Relaxed surfaces of LaBiSr4Te4 (I4/m)

Miller indices refer to the conventional cell with roughly a = 10.5 Å, c = 6.6 Å. A slab's termination, or an adsorbate's site, needn't be the most stable one. Unless it was free, the lattice is the bulk crystal's, which may come from another functional.

A (310) slab (4 Bi, 4 La, 16 Sr and 16 Te atoms), relaxed in r2SCAN+rVV10:
40
Lattice="6.6374 0 0 3.3187 16.6765 0 0 0 25.7461" pbc="T T F"
Bi 3.319 3.344 7.727
Te 6.637 0.064 7.803
Te 3.319 9.991 7.76
Te 6.637 6.627 7.854
Sr 6.637 9.984 7.947
Te 6.637 13.343 7.889
Sr 3.319 0.033 7.957
La 6.637 3.335 7.994
Sr 3.319 6.66 7.967
Sr 3.319 13.347 7.962
Sr 3.319 3.33 11.126
Sr 3.319 10.028 11.141
Te 6.637 3.317 11.176
Sr 6.637 6.695 11.203
Te 6.637 10.059 11.215
Bi 3.319 13.346 11.234
La 6.637 13.344 11.185
Sr 3.319 16.65 11.174
Te 3.319 6.691 11.277
Te 6.637 16.633 11.273
Te 3.319 3.379 14.473
Bi 6.637 6.666 14.513
Te 3.319 9.953 14.531
Sr 3.319 13.317 14.543
Te 6.637 13.321 14.469
Sr 3.319 0.005 14.621
Te 6.637 0.018 14.571
Sr 6.637 3.362 14.572
La 3.319 6.668 14.561
Sr 6.637 9.984 14.605
La 0 0.001 17.753
Sr 3.319 3.302 17.789
Sr 6.637 6.665 17.784
Sr 3.319 10.027 17.799
Sr 6.637 13.352 17.779
Te 6.637 3.272 17.943
Te 3.319 6.668 17.857
Te 3.319 13.385 17.892
Te 6.637 10.02 17.986
Bi 6.637 16.668 18.019

A (001) slab (4 Bi, 4 La, 16 Sr and 16 Te atoms), relaxed in r2SCAN+rVV10:
40
Lattice="10.5472 0 0 0 10.5472 0 0 0 25.5961" pbc="T T F"
Te 7.461 1 7.744
Te 1 3.086 7.744
Te 9.547 7.461 7.744
Te 3.086 9.547 7.744
Bi 5.274 5.274 7.793
Sr 4.243 2.135 7.862
Sr 8.413 4.243 7.862
Sr 2.135 6.304 7.862
Sr 6.304 8.413 7.862
La 0 0 8.082
La 5.274 5.274 11.045
Sr 7.382 1.044 11.107
Sr 1.044 3.165 11.107
Sr 9.503 7.382 11.107
Sr 3.165 9.503 11.107
Bi 0 0 11.22
Te 4.248 2.144 11.152
Te 8.403 4.248 11.152
Te 2.144 6.299 11.152
Te 6.299 8.403 11.152
Te 7.418 1.026 14.444
Te 1.026 3.129 14.444
Bi 5.274 5.274 14.376
Te 9.521 7.418 14.444
Te 3.129 9.521 14.444
Sr 4.229 2.109 14.489
Sr 8.439 4.229 14.489
Sr 2.109 6.318 14.489
Sr 6.318 8.439 14.489
La 0 0 14.551
La 5.274 5.274 17.514
Sr 7.408 1.031 17.734
Sr 1.031 3.139 17.734
Sr 9.517 7.408 17.734
Sr 3.139 9.517 17.734
Bi 0 0 17.803
Te 4.273 2.188 17.852
Te 8.359 4.273 17.852
Te 2.188 6.274 17.852
Te 6.274 8.359 17.852

A (110) slab (2 Bi, 2 La, 8 Sr and 8 Te atoms), relaxed in r2SCAN+rVV10:
20
Lattice="6.6374 0 0 3.3187 7.458 0 0 0 29.016" pbc="T T F"
Te 3.319 1.559 7.798
Sr 6.637 1.686 7.974
Te 6.637 4.563 9.313
Sr 3.319 4.392 9.433
La 3.319 0.014 10.667
Bi 3.319 7.448 10.722
Te 3.319 2.902 12.326
Sr 6.637 2.959 12.297
Sr 3.319 5.991 13.713
Te 6.637 5.992 13.68
Sr 3.319 1.467 15.303
Te 6.637 1.466 15.336
Sr 6.637 4.499 16.719
Te 3.319 4.556 16.69
Bi 3.319 0.01 18.294
La 3.319 7.444 18.349
Sr 3.319 3.066 19.583
Te 6.637 2.895 19.703
Sr 6.637 5.772 21.042
Te 3.319 5.899 21.218

A (100) slab (3 Bi, 3 La, 12 Sr and 12 Te atoms), relaxed in r2SCAN+rVV10 with the first 10 atoms held:
30
Lattice="6.6374 0 0 0 10.5472 0 0 0 30.3718" pbc="T T F"
Te 0 3.123 13.112
Sr 3.319 3.148 13.094
La 0 0 14.131
Bi 3.319 0 14.131
Te 0 7.424 15.149
Sr 3.319 7.4 15.168
Sr 0 4.236 16.257
Te 3.319 4.255 16.281
Te 0 1.019 17.254
Sr 3.319 1.037 17.278
Te 3.319 8.302 7.805
Sr 0 8.251 7.949
Bi 0 5.179 8.759
La 3.319 5.313 8.995
Te 3.319 2.185 9.857
Sr 0 2.194 9.996
Sr 3.319 9.57 10.882
Te 0 9.553 10.971
Sr 0 6.306 11.972
Te 3.319 6.328 12.007
Sr 0 8.419 18.381
Te 3.319 8.369 18.359
Bi 0 5.249 19.45
La 3.319 5.238 19.524
Sr 0 2.071 20.326
Te 3.319 2.124 20.454
Sr 3.319 9.506 21.408
Te 0 9.636 21.578
Sr 0 6.568 22.415
Te 3.319 6.425 22.554
